Relaxed crystal structures

Be2Si2AsP3 (C2), relaxed in HSEsol:
{"group": "C2", "cell": {"a": 11.441, "b": 5.13, "c": 5.137, "beta": 116.52}, "sites": [["Be", "4c", 0.128, 0, 0.8703], ["Si", "4c", 0.1269, 0.4868, 0.3825], ["As", "2a", 0, 0.7621, 0], ["P", "2b", 0, 0.2273, 0.5], ["P", "4c", 0.25, 0.2425, 0.2367]]}
